Computed properties of Cd4SeSPo2 (I-4)

This crystal was modelled from Cd2SPo (I-42d; itself a constructed crystal) by replacing 50% of the S by Se in an ordered pattern.

Structure relaxed by HSE06 in our DFT code. Relaxed separately: r2SCAN (our DFT code) and the machine-learned potential PET-MAD-S 1.6.

Computing times, on virtual CPUs of a shared AMD EPYC server
Method | k-points | One run
HSE06 (our DFT code) | 5×5×5 | 80 s on 12 CPUs
r2SCAN (our DFT code) | 5×5×5 | 1.9 min on 1 CPU
rSCAN (VASP) | 5×5×5 | not given
Hartree-Fock (VASP) | 3×3×3 | not given
PET-MAD-S 1.6 | n/a | under 1 s on 1 CPU
One run is the wall time to compute the 8-atom cell from scratch, at fixed geometry with those k-points, plus any analysis of its bands, orbitals and charges, which differs between methods.

The formation energy's elemental references include the S8 molecule. Spin-orbit coupling splits the 6p bands of Po by 2 eV or more, so the gaps, masses and densities of states of a method without it are rough.

data_Cd4SeSPo2
_symmetry_space_group_name_H-M 'I-4'
_symmetry_Int_Tables_number 82
_cell_length_a 6.393
_cell_length_b 6.393
_cell_length_c 12.664
_cell_angle_alpha 90
_cell_angle_beta 90
_cell_angle_gamma 90
loop_
_atom_site_label
_atom_site_fract_x
_atom_site_fract_y
_atom_site_fract_z
Se1 0.5 0 0.25
S1 0 0 0.5
Cd1 0.2427 0.2114 0.3779
Po1 0 0.5 0.25
Po2 0 0 0

Cd has 2 Po at 2.90 to 2.92, 1 S at 2.57 and 1 Se at 2.68 Å.

Property | HSE06 | r2SCAN | PET-MAD-S 1.6
Band gap (eV) | 0.66 | 0.37 | n/a
Formation energy (eV/atom) | −0.573 | −0.555 | −0.560
Volume per atom (Å³) | 32.35 | 32.24 | 32.12
Bulk modulus (GPa) | n/a | n/a | 43
Harmonic-mean electron mass (m_e) | n/a | 0.043 | n/a
Harmonic-mean hole mass (m_e) | n/a | 0.11 | n/a

Hartree-Fock typically makes a semiconductor's gap 5.9 eV too wide. Hartree-Fock in the program VASP disagrees on the band gap, giving 6.05 eV. Local-orbital LDA in the program SIESTA disagrees on the formation energy, giving −0.296 eV/atom.

At 0 K, HSE06 finds no imaginary vibration at the zone centre.